Relaxed structures from a DFT study of Zn on Si's site in Si (Fd-3m)

They can include metastable forms and reference structures, such as a clean host or a free molecule. Learned potentials proposed many of the starting structures, and made any amorphous part.

A periodic cell (Si255Zn, net moment 2 μB), relaxed in DD-r2SCAN (8.5% exact exchange):
256
Lattice="-10.8755 10.8755 10.8755 10.8755 -10.8755 10.8755 10.8755 10.8755 -10.8755" pbc="T T T"
Si 9.517 9.516 -9.516
Si 10.875 8.157 -8.156
Si 9.515 6.797 -6.798
Si 10.875 5.438 -5.438
Si 8.154 8.154 -5.439
Si 9.515 4.078 -4.078
Si 14.953 4.083 -4.08
Si 6.793 6.796 -4.081
Si 12.234 6.799 -4.079
Si 9.514 9.517 -4.079
Si 6.796 12.234 -4.08
Si 4.079 14.953 -4.079
Si 5.438 2.719 -2.719
Si 10.878 2.717 -2.718
Si 16.317 2.727 -2.723
Si 2.719 5.438 -2.72
Si 8.155 5.438 -2.72
Si 13.593 5.439 -2.718
Si 5.437 8.157 -2.72
Si 10.874 8.157 -2.719
Si 2.718 10.875 -2.72
Si 8.156 10.875 -2.72
Si 5.437 13.594 -2.719
Si 2.718 16.313 -2.719
Si 4.079 1.359 -1.359
Si 9.519 1.356 -1.358
Si 14.96 1.371 -1.366
Si 1.361 4.079 -1.359
Si 6.798 4.077 -1.36
Si 12.234 4.08 -1.359
Si 4.078 6.796 -1.361
Si 9.515 6.798 -1.36
Si 14.95 6.798 -1.356
Si 6.796 9.515 -1.36
Si 4.077 12.234 -1.36
Si 1.359 14.953 -1.36
Si 1.359 20.388 -1.356
Si 0.001 0 0.001
Si 5.438 0 0
Si 16.335 0.022 -0.01
Si 2.719 2.719 0
Si 8.157 2.718 0.002
Si 13.596 2.72 -0.002
Si 0.004 5.442 -0.002
Si 5.438 5.437 0
Si 10.874 5.438 0
Si 2.717 8.156 -0.001
Si 8.156 8.157 -0.001
Si -0.001 10.876 0
Si 5.431 10.869 -0.001
Si 2.718 13.594 -0.001
Si 8.141 13.58 0.002
Si 0 16.313 0
Si 14.998 -1.314 1.346
Si 4.079 -1.359 1.36
Si 1.36 1.36 1.36
Si 6.8 1.356 1.361
Si 12.237 1.359 1.357
Si 17.69 1.377 1.358
Si -1.353 4.086 1.36
Si 4.079 4.077 1.359
Si 9.516 4.078 1.36
Si 14.953 4.08 1.36
Si 1.36 6.798 1.36
Si 6.797 6.797 1.358
Si 12.235 6.797 1.359
Si -1.361 9.517 1.359
Si 4.074 9.513 1.359
Si 9.516 9.516 1.357
Si 1.359 12.235 1.358
Si 6.786 12.225 1.359
Si -1.361 14.954 1.36
Si 4.078 14.955 1.357
Si 1.359 17.674 1.359
Si 5.439 -2.718 2.719
Si 2.718 0.001 2.72
Si 8.162 -0.006 2.716
Si 13.59 -0.013 2.708
Si 19.03 -0.001 2.716
Si 0 2.719 2.719
Si 5.438 2.718 2.719
Si 10.875 2.718 2.719
Si 16.312 2.717 2.716
Si -2.719 5.438 2.719
Si 2.719 5.437 2.719
Si 8.156 5.438 2.719
Si 13.594 5.438 2.72
Si -0.001 8.157 2.719
Si 5.437 8.155 2.718
Si 10.879 8.158 2.715
Si -2.72 10.877 2.719
Si 2.717 10.875 2.718
Si 8.155 10.874 2.717
Si 0 13.594 2.719
Si 5.435 13.594 2.717
Si -2.721 16.314 2.719
Si 2.72 16.317 2.715
Si 4.078 -4.076 4.078
Si 9.494 -4.083 4.1
Si 1.359 -1.358 4.079
Si 6.798 -1.36 4.08
Si 12.229 -1.375 4.067
Si 17.669 -1.36 4.075
Si -1.36 1.359 4.079
Si 4.079 1.36 4.08
Si 9.517 1.356 4.077
Si 14.952 1.356 4.075
Si -4.079 4.078 4.079
Si 1.359 4.079 4.079
Si 6.797 4.078 4.079
Si 12.234 4.078 4.078
Si -1.359 6.797 4.079
Si 4.077 6.797 4.077
Si 9.523 6.796 4.071
Si -4.078 9.517 4.08
Si 1.359 9.516 4.077
Si 6.799 9.515 4.074
Si -1.36 12.235 4.079
Si 4.077 12.237 4.074
Si 9.513 12.23 4.081
Si 1.358 14.961 4.071
Si 6.791 14.952 4.081
Si 5.435 -5.435 5.439
Si 10.869 -5.444 5.443
Si 2.719 -2.718 5.438
Si 13.591 -2.721 5.436
Si -0.001 0.001 5.439
Si 5.437 0.001 5.438
Si 10.878 -0.006 5.432
Si 16.309 -0.004 5.435
Si -2.72 2.719 5.438
Si 2.716 2.72 5.439
Si 8.156 2.719 5.438
Si 13.592 2.717 5.437
Si -5.437 5.438 5.439
Si 0 5.438 5.439
Si 5.436 5.441 5.44
Si 10.875 5.438 5.438
Si -2.718 8.154 5.44
Si 2.72 8.159 5.437
Si 8.168 8.159 5.426
Si -5.437 10.876 5.438
Si 0.002 10.875 5.44
Si 5.441 10.88 5.43
Si -2.72 13.594 5.438
Si 2.721 13.607 5.426
Si 8.142 -2.721 5.452
Si 9.513 -6.799 6.803
Si 6.787 -4.078 6.807
Si 12.232 -4.081 6.796
Si 4.077 -1.359 6.798
Si 9.514 -1.36 6.796
Si 14.95 -1.362 6.796
Si 1.357 1.362 6.801
Si 6.796 1.361 6.798
Si 12.233 1.356 6.795
Si -1.359 4.08 6.801
Si 4.077 4.082 6.8
Si 9.515 4.078 6.797
Si -4.076 6.796 6.801
Si 1.361 6.8 6.798
Si 6.814 6.799 6.78
Si 12.236 6.797 6.797
Si -6.797 9.515 6.798
Si -1.357 9.515 6.801
Si 4.084 9.523 6.786
Si 9.52 9.515 6.796
Si -4.077 12.234 6.798
Si 6.798 12.236 6.796
Si 1.361 12.253 6.779
Si 5.459 8.167 8.135
Si 2.728 10.898 8.135
Si 10.877 -8.157 8.159
Si 8.155 -5.435 8.159
Si 5.431 -2.718 8.163
Si 10.875 -2.718 8.156
Si 2.718 0.001 8.157
Si 8.156 0.001 8.157
Si 0.002 2.724 8.162
Si 5.433 2.722 8.161
Si 10.875 2.718 8.156
Si -2.714 5.441 8.162
Si 2.715 5.449 8.17
Si 8.154 5.441 8.158
Si -5.437 8.157 8.157
Si 0.011 8.154 8.17
Si 10.876 8.155 8.157
Si -8.156 10.869 8.163
Si -2.716 10.872 8.161
Si 8.164 10.88 8.153
Si 9.52 -9.514 9.517
Si 6.799 -6.792 9.517
Si 9.516 -4.076 9.516
Si 1.358 -1.358 9.516
Si 6.796 -1.359 9.517
Si 12.234 -1.359 9.515
Si -1.361 1.361 9.517
Si 4.075 1.361 9.519
Si 9.514 1.36 9.515
Si -4.077 4.077 9.517
Si 1.353 4.089 9.532
Si 6.793 4.082 9.517
Si -6.796 6.796 9.516
Si -1.349 6.792 9.532
Si 4.123 6.81 9.471
Si 9.517 6.797 9.517
Si -4.077 9.513 9.519
Si 6.808 9.523 9.51
Si 1.373 9.562 9.471
Si 8.168 -8.145 10.873
Si 5.437 -5.436 10.877
Si 2.717 -2.718 10.877
Si 8.156 -2.718 10.876
Si -0.001 0.001 10.875
Si 5.437 0.001 10.876
Si 2.716 2.721 10.878
Si 8.155 2.72 10.878
Si -5.437 5.438 10.875
Si -0.02 5.418 10.912
Si 5.424 5.449 10.879
Zn 2.672 8.111 10.922
Si -8.156 8.156 10.877
Si -2.717 8.154 10.878
Si 8.157 8.159 10.874
Si 0.011 10.863 10.879
Si 6.797 -4.077 12.236
Si 4.078 -1.358 12.236
Si 1.357 1.361 12.237
Si 6.793 1.362 12.237
Si -1.382 4.056 12.239
Si 4.062 4.089 12.241
Si -4.078 6.795 12.237
Si 6.796 6.8 12.233
Si -1.348 9.5 12.241
Si 1.333 6.77 12.262
Si 5.438 -2.719 13.595
Si 2.719 0.001 13.595
Si -0.006 2.713 13.6
Si 5.432 2.724 13.592
Si -2.725 5.432 13.6
Si 2.683 5.418 13.614
Si -0.019 8.121 13.613
Si 5.424 8.153 13.583
Si 4.062 6.791 14.943
Si 4.079 -4.078 14.955
Si 1.361 -1.359 14.953
Si 4.077 1.361 14.955
Si 1.355 4.056 14.977
Si 6.794 4.08 14.953
Si 2.719 -2.719 16.314
Si 0.002 -0.002 16.314
Si -2.72 2.719 16.314
Si 2.716 2.704 16.328
Si 5.432 5.441 16.308
Si 1.36 1.349 17.683
Si 4.077 4.077 17.671

A periodic cell (Si255Zn, charge -1, net moment 1 μB), relaxed in DD-r2SCAN (8.5% exact exchange):
256
Lattice="-10.8755 10.8755 10.8755 10.8755 -10.8755 10.8755 10.8755 10.8755 -10.8755" pbc="T T T"
Si 9.513 9.518 -9.514
Si 10.874 8.158 -8.157
Si 8.156 10.88 -8.152
Si 9.516 6.799 -6.795
Si 6.816 9.513 -6.777
Si 10.875 5.439 -5.439
Si 16.312 5.437 -5.436
Si 8.17 8.16 -5.423
Si 5.44 10.878 -5.438
Si 4.078 4.079 -4.08
Si 9.515 4.08 -4.078
Si 14.954 4.077 -4.078
Si 6.796 6.797 -4.08
Si 12.236 6.796 -4.077
Si 9.526 9.515 -4.068
Si 6.797 12.235 -4.077
Si 4.077 14.956 -4.076
Si 5.436 2.721 -2.719
Si 16.307 2.713 -2.713
Si 8.154 5.439 -2.719
Si 13.593 5.435 -2.717
Si 5.436 8.157 -2.722
Si 10.882 8.156 -2.712
Si 8.157 10.875 -2.717
Si 5.438 13.596 -2.718
Si 2.719 16.315 -2.717
Si 4.08 1.359 -1.358
Si 9.517 1.358 -1.356
Si 1.361 4.08 -1.36
Si 6.795 4.08 -1.359
Si 12.235 4.073 -1.358
Si 17.672 4.077 -1.36
Si 4.076 6.799 -1.361
Si 9.516 6.795 -1.358
Si 14.952 6.795 -1.358
Si 6.795 9.514 -1.36
Si 4.077 12.234 -1.361
Si 9.513 12.235 -1.358
Si 1.358 20.389 -1.356
Si -0.002 0 0.001
Si 5.441 0 0.001
Si 16.327 0.017 0.027
Si 2.719 2.719 0
Si 8.155 2.72 -0.003
Si 13.596 2.71 -0.002
Si 0.006 5.445 -0.001
Si 5.435 5.44 -0.001
Si 10.875 5.434 0
Si 16.311 5.435 0.001
Si 2.717 8.158 -0.001
Si 8.156 8.156 0
Si 13.593 8.155 0.001
Si -0.001 10.876 0
Si 5.43 10.869 -0.001
Si 2.718 13.594 -0.001
Si 8.141 13.58 0.003
Si 12.246 1.331 1.348
Si 4.081 -1.358 1.361
Si 1.359 1.36 1.36
Si 6.804 1.356 1.361
Si 17.691 1.379 1.356
Si -1.35 4.089 1.359
Si 4.08 4.078 1.36
Si 9.519 4.071 1.361
Si 14.952 4.073 1.359
Si 1.362 6.8 1.36
Si 6.797 6.795 1.36
Si 12.233 6.794 1.361
Si -1.36 9.516 1.359
Si 4.075 9.513 1.36
Si 9.515 9.516 1.36
Si 1.359 12.235 1.359
Si 6.786 12.225 1.359
Si -1.361 14.956 1.36
Si 4.079 14.955 1.358
Si 1.358 17.676 1.357
Si 5.441 -2.719 2.719
Si 16.328 -2.692 2.737
Si 2.719 0 2.72
Si 8.172 -0.011 2.708
Si 13.63 -0.018 2.701
Si 0.002 2.721 2.72
Si 5.441 2.717 2.72
Si 10.886 2.703 2.708
Si 16.316 2.718 2.721
Si -2.718 5.439 2.719
Si 2.72 5.438 2.72
Si 8.158 5.434 2.72
Si 13.594 5.434 2.719
Si 0 8.158 2.72
Si 5.437 8.155 2.72
Si 10.875 8.156 2.719
Si 2.717 10.875 2.72
Si 8.154 10.873 2.72
Si -0.001 13.596 2.717
Si 5.436 13.593 2.719
Si -2.72 16.316 2.719
Si 2.719 16.32 2.712
Si 4.08 -4.077 4.078
Si 9.517 -4.075 4.077
Si 1.359 -1.36 4.079
Si 6.804 -1.358 4.075
Si 12.245 -1.371 4.05
Si -1.358 1.361 4.08
Si 4.079 1.36 4.079
Si 9.521 1.354 4.073
Si 14.95 1.358 4.077
Si -4.079 4.08 4.079
Si 1.358 4.08 4.079
Si 6.795 4.08 4.083
Si 12.233 4.071 4.075
Si -1.362 6.799 4.078
Si 4.075 6.8 4.081
Si 9.515 6.796 4.079
Si 14.952 6.795 4.078
Si 1.357 9.518 4.081
Si 6.795 9.517 4.079
Si -1.361 12.236 4.076
Si 4.076 12.237 4.078
Si 9.514 12.233 4.08
Si 1.36 14.964 4.068
Si 16.307 -5.432 5.432
Si 2.719 -2.719 5.438
Si 8.155 -2.722 5.439
Si 13.596 -2.721 5.429
Si 0.002 0.001 5.44
Si 5.441 0.001 5.436
Si 10.886 -0.011 5.422
Si -2.718 2.721 5.44
Si 2.717 2.72 5.439
Si 8.158 2.717 5.436
Si 13.597 2.72 5.439
Si -5.438 5.439 5.44
Si 0 5.441 5.439
Si 5.432 5.443 5.446
Si 10.874 5.434 5.436
Si -2.734 8.159 5.424
Si 2.716 8.159 5.443
Si 8.155 8.158 5.439
Si -0.005 10.88 5.438
Si 5.434 10.875 5.439
Si 10.874 10.873 5.44
Si -2.721 13.596 5.437
Si 2.716 13.609 5.424
Si 8.154 13.593 5.44
Si 9.515 -6.797 6.799
Si 6.795 -4.078 6.799
Si 12.235 -4.077 6.792
Si 4.079 -1.359 6.797
Si 9.519 -1.358 6.79
Si 14.952 -1.36 6.792
Si 1.358 1.36 6.799
Si 6.795 1.364 6.799
Si 12.233 1.356 6.79
Si -1.36 4.08 6.799
Si 4.069 4.084 6.803
Si 9.511 4.08 6.799
Si -4.077 6.797 6.798
Si 1.346 6.808 6.801
Si 6.791 6.806 6.803
Si 12.234 6.795 6.797
Si -6.797 9.514 6.799
Si -1.38 9.513 6.778
Si 4.067 9.529 6.801
Si 9.515 9.517 6.799
Si -4.08 12.235 6.797
Si 6.795 12.235 6.799
Si 1.362 12.255 6.778
Si -0.018 8.184 8.142
Si 2.691 10.893 8.142
Si 10.875 -8.158 8.158
Si 8.154 -5.439 8.158
Si 13.593 -5.436 8.154
Si 5.435 -2.72 8.159
Si 10.875 -2.719 8.153
Si 2.72 0.001 8.157
Si 8.158 0.001 8.153
Si 13.594 0 8.153
Si 0 2.72 8.16
Si 5.432 2.727 8.162
Si 10.874 2.717 8.153
Si -2.714 5.443 8.163
Si 2.702 5.45 8.169
Si 8.148 5.443 8.162
Si -5.435 8.157 8.158
Si 5.426 8.173 8.168
Si 10.874 8.155 8.157
Si -8.156 10.869 8.164
Si -2.719 10.878 8.154
Si 8.155 10.875 8.16
Si -0.003 13.594 8.154
Si 9.516 -9.514 9.518
Si 9.516 -4.077 9.514
Si 1.362 -1.359 9.52
Si 6.797 -1.359 9.515
Si 12.233 -1.358 9.513
Si 4.075 1.362 9.519
Si 9.515 1.36 9.515
Si -4.077 4.079 9.516
Si 1.346 4.082 9.527
Si 6.791 4.084 9.525
Si 12.234 4.078 9.515
Si -6.796 6.799 9.518
Si -1.345 6.798 9.517
Si 4.096 6.78 9.498
Si 9.513 6.8 9.519
Si -4.073 9.515 9.517
Si 1.374 9.501 9.468
Si 6.793 9.529 9.527
Si 4.077 12.22 9.517
Si 0.018 10.857 10.84
Si 8.17 -8.142 10.879
Si 8.156 -2.719 10.875
Si 0 0.001 10.877
Si 5.437 0.001 10.874
Si 2.716 2.724 10.878
Si 8.155 2.72 10.877
Si -5.435 5.439 10.876
Si -0.018 5.423 10.903
Si 5.425 5.45 10.892
Si 10.874 5.438 10.874
Si -8.156 8.158 10.877
Si -2.71 8.155 10.874
Zn 2.665 8.209 10.929
Si 8.151 8.159 10.878
Si 6.795 -4.079 12.233
Si 4.074 -1.359 12.232
Si 1.357 1.362 12.237
Si 6.795 1.36 12.236
Si -1.38 4.059 12.232
Si 4.067 4.082 12.248
Si 1.374 6.75 12.22
Si -4.073 6.798 12.235
Si 6.793 6.808 12.249
Si -1.332 9.505 12.224
Si 4.126 9.501 12.22
Si 5.43 -2.72 13.588
Si 2.717 0.001 13.594
Si 8.154 0.001 13.592
Si -0.005 2.719 13.599
Si 5.434 2.72 13.594
Si -2.719 5.435 13.597
Si 2.691 5.423 13.612
Si 0.018 8.121 13.577
Si 6.786 -1.36 14.944
Si 4.077 6.798 14.939
Si 1.359 -1.36 14.954
Si 4.076 1.359 14.957
Si -4.08 4.078 14.955
Si 1.362 4.059 14.974
Si 6.795 4.08 14.954
Si 2.718 -2.72 16.314
Si 5.436 0 16.312
Si 2.716 2.705 16.328
Si -0.003 5.435 16.313
Si 1.36 1.349 17.683

A periodic cell (Si255Zn, charge -2), relaxed in DD-r2SCAN (8.5% exact exchange):
256
Lattice="-10.8755 10.8755 10.8755 10.8755 -10.8755 10.8755 10.8755 10.8755 -10.8755" pbc="T T T"
Si 9.515 9.516 -9.517
Si 10.88 8.162 -8.156
Si 8.155 10.875 -8.156
Si 9.522 6.804 -6.797
Si 6.795 9.514 -6.797
Si 5.439 5.433 -5.435
Si 10.876 5.441 -5.435
Si 8.158 8.158 -5.435
Si 4.067 4.086 -4.069
Si 9.514 4.078 -4.078
Si 6.795 6.796 -4.078
Si 12.233 6.799 -4.073
Si 4.077 9.514 -4.078
Si 9.516 9.516 -4.073
Si 6.789 12.234 -4.085
Si 4.078 14.958 -4.079
Si 5.439 2.721 -2.723
Si 10.876 2.721 -2.715
Si 2.722 5.447 -2.709
Si 8.159 5.441 -2.715
Si 13.598 5.428 -2.727
Si 5.439 8.158 -2.715
Si 10.883 8.166 -2.707
Si 2.718 10.875 -2.718
Si 8.146 10.88 -2.727
Si 5.435 13.597 -2.721
Si 2.713 16.304 -2.709
Si 9.522 1.358 -1.351
Si 14.952 1.361 -1.358
Si 6.795 4.078 -1.36
Si 12.233 4.083 -1.357
Si 4.076 6.804 -1.351
Si 9.518 6.801 -1.355
Si 14.943 6.789 -1.367
Si 1.356 9.516 -1.358
Si 6.801 9.515 -1.357
Si 4.079 12.234 -1.358
Si 9.507 12.225 -1.367
Si 1.359 14.946 -1.351
Si 10.88 0 0.006
Si 16.307 0 0.006
Si 2.719 2.718 -0.004
Si 8.158 2.721 0.002
Si 13.595 2.723 0.002
Si 0 5.435 -0.002
Si 5.439 5.441 0.002
Si 10.883 5.449 0.01
Si 2.718 8.162 0.006
Si 8.167 8.166 0.01
Si 5.441 10.877 0.002
Si 2.717 13.589 0.006
Si -0.004 16.31 0.002
Si 4.075 -1.357 1.357
Si 9.515 -1.361 1.36
Si 14.95 -1.362 1.363
Si 1.361 1.357 1.357
Si 6.795 1.359 1.358
Si 12.236 1.362 1.363
Si 17.671 1.361 1.361
Si -1.353 4.071 1.361
Si 4.077 4.078 1.358
Si 9.516 4.083 1.36
Si 14.951 4.086 1.361
Si 1.356 6.798 1.36
Si 6.801 6.798 1.36
Si 12.237 6.821 1.364
Si 4.08 9.518 1.363
Si 9.538 9.52 1.364
Si 1.356 12.232 1.363
Si 6.804 12.234 1.361
Si 4.079 14.953 1.36
Si 1.359 17.673 1.358
Si 5.431 -2.714 2.719
Si 2.718 0 2.719
Si 8.155 0 2.719
Si 13.593 0 2.72
Si 0.004 2.713 2.719
Si 5.431 2.713 2.72
Si 10.875 2.723 2.721
Si 16.311 2.723 2.718
Si -2.711 5.428 2.715
Si 2.718 5.438 2.719
Si 8.146 5.428 2.724
Si 13.593 5.451 2.719
Si -0.006 8.158 2.718
Si 5.441 8.158 2.721
Si 2.718 10.875 2.72
Si 8.169 10.875 2.719
Si -0.006 13.593 2.721
Si 5.441 13.593 2.718
Si -2.711 16.322 2.724
Si 2.718 16.313 2.719
Si 10.878 8.161 2.754
Si 4.077 -4.078 4.081
Si 1.361 -1.357 4.081
Si 6.795 -1.359 4.081
Si 12.236 -1.362 4.076
Si -1.36 1.359 4.081
Si 4.075 1.357 4.081
Si 9.515 1.361 4.079
Si 14.95 1.362 4.076
Si -4.081 4.083 4.079
Si 1.359 4.078 4.081
Si 6.789 4.071 4.078
Si 12.235 4.086 4.078
Si -1.365 6.799 4.079
Si 4.079 6.798 4.079
Si 9.506 6.789 4.069
Si 1.355 9.519 4.076
Si 6.804 9.517 4.078
Si -1.369 12.234 4.078
Si 4.08 12.232 4.076
Si -4.071 14.962 4.069
Si 1.356 14.953 4.079
Si 2.719 -2.718 5.443
Si 8.158 -2.721 5.437
Si 13.595 -2.724 5.437
Si 0 0.001 5.443
Si 5.435 -0.002 5.443
Si 10.88 0 5.433
Si 16.307 0 5.433
Si -2.723 2.721 5.437
Si 2.716 2.718 5.443
Si 8.152 2.717 5.441
Si 13.592 2.723 5.437
Si -0.004 5.441 5.437
Si 5.435 5.435 5.441
Si 10.872 5.442 5.441
Si -2.731 8.166 5.429
Si 2.717 8.162 5.433
Si 8.16 8.154 5.441
Si 13.559 8.161 5.434
Si 10.878 10.841 5.434
Si -0.006 10.877 5.437
Si 5.441 10.874 5.437
Si -2.725 13.597 5.441
Si 2.718 13.589 5.433
Si 6.795 -4.078 6.798
Si 12.233 -4.083 6.796
Si 4.076 -1.358 6.806
Si 9.522 -1.359 6.79
Si 1.359 1.358 6.806
Si 6.795 1.36 6.802
Si 12.234 1.361 6.797
Si -1.36 4.078 6.798
Si 4.078 4.077 6.802
Si 9.515 4.079 6.797
Si -4.083 6.801 6.794
Si 1.359 6.804 6.79
Si 6.797 6.798 6.797
Si 12.243 6.789 6.806
Si -1.365 9.516 6.796
Si 4.079 9.516 6.797
Si 9.507 9.526 6.806
Si -4.071 12.225 6.806
Si 1.356 12.234 6.797
Si 6.801 12.235 6.796
Si 4.076 14.946 6.79
Si 8.164 -0.005 8.148
Si 2.713 5.447 8.148
Si -5.448 8.166 8.146
Si 8.158 -5.441 8.154
Si 5.439 -2.721 8.162
Si 10.876 -2.721 8.154
Si 2.718 0 8.171
Si -0.004 2.721 8.162
Si 5.427 2.71 8.168
Si 10.872 2.717 8.16
Si -2.723 5.441 8.154
Si 8.152 5.434 8.16
Si -0.004 8.158 8.154
Si 5.435 8.154 8.16
Si 10.872 8.154 8.153
Si -2.711 10.88 8.166
Si 2.718 10.875 8.157
Si 8.146 10.871 8.166
Si 5.439 13.593 8.154
Si 6.795 -6.797 9.517
Si 12.233 -6.799 9.512
Si 9.514 -4.078 9.517
Si 1.362 -1.356 9.54
Si 6.804 -1.35 9.508
Si 4.073 1.356 9.54
Si 9.51 1.36 9.518
Si -4.079 4.078 9.517
Si 1.368 4.086 9.508
Si 6.792 4.075 9.52
Si -6.798 6.798 9.512
Si -1.36 6.796 9.517
Si 4.078 6.792 9.518
Si 9.515 6.798 9.516
Si -4.081 9.515 9.512
Si 1.359 9.514 9.517
Si 6.789 9.517 9.524
Si -6.8 12.234 9.508
Si 8.158 -8.158 10.874
Si 5.439 -5.433 10.874
Si 2.752 -2.715 10.88
Si 8.151 -2.721 10.874
Si 0.003 0.034 10.88
Si 5.432 -0.034 10.88
Si 10.87 -0.002 10.877
Si -2.716 2.721 10.874
Si 2.683 2.715 10.88
Si 8.144 2.71 10.885
Si -5.441 5.441 10.874
Si -0.003 5.433 10.874
Si 5.428 5.426 10.885
Si -8.159 8.158 10.872
Si -2.723 8.158 10.874
Si 2.716 8.152 10.877
Si 8.153 8.154 10.878
Si -5.44 10.877 10.872
Si 6.804 -4.087 12.245
Si 9.507 -1.358 12.237
Si 4.067 -1.349 12.246
Si 1.368 1.349 12.246
Si 6.772 1.356 12.239
Si -1.369 4.086 12.245
Si 4.074 4.055 12.239
Si 9.51 4.077 12.235
Si -4.087 6.804 12.236
Si 1.359 6.789 12.237
Si 6.795 6.792 12.235
Si 5.432 -2.715 13.561
Zn 2.718 0 13.595
Si 8.142 0 13.595
Si 0.003 2.715 13.561
Si 5.432 2.714 13.629
Si -2.729 5.447 13.59
Si 2.718 5.424 13.595
Si 0 8.152 13.594
Si 5.435 8.152 13.597
Si 1.368 -1.349 14.944
Si 4.067 1.349 14.944
Si 4.073 -4.055 14.951
Si 6.772 -1.356 14.951
Si -1.337 1.356 14.951
Si -4.075 4.077 14.955
Si 1.362 4.055 14.951
Si -1.359 6.792 14.955
Si 4.076 6.789 14.953
Si 5.427 -5.427 16.305
Si 5.432 0.034 16.31
Si -2.709 2.71 16.305
Si 2.752 2.714 16.31
Si -5.437 5.435 16.312
Si 0.008 5.426 16.305
Si 4.073 -1.356 17.65
Si 1.362 1.356 17.65
Si -1.357 4.075 17.67
Si 2.718 0 19.019
Si 0.008 2.71 19.021
Si 1.359 -1.358 20.384
Si -1.359 1.36 20.388
Si 0 -0.002 21.747
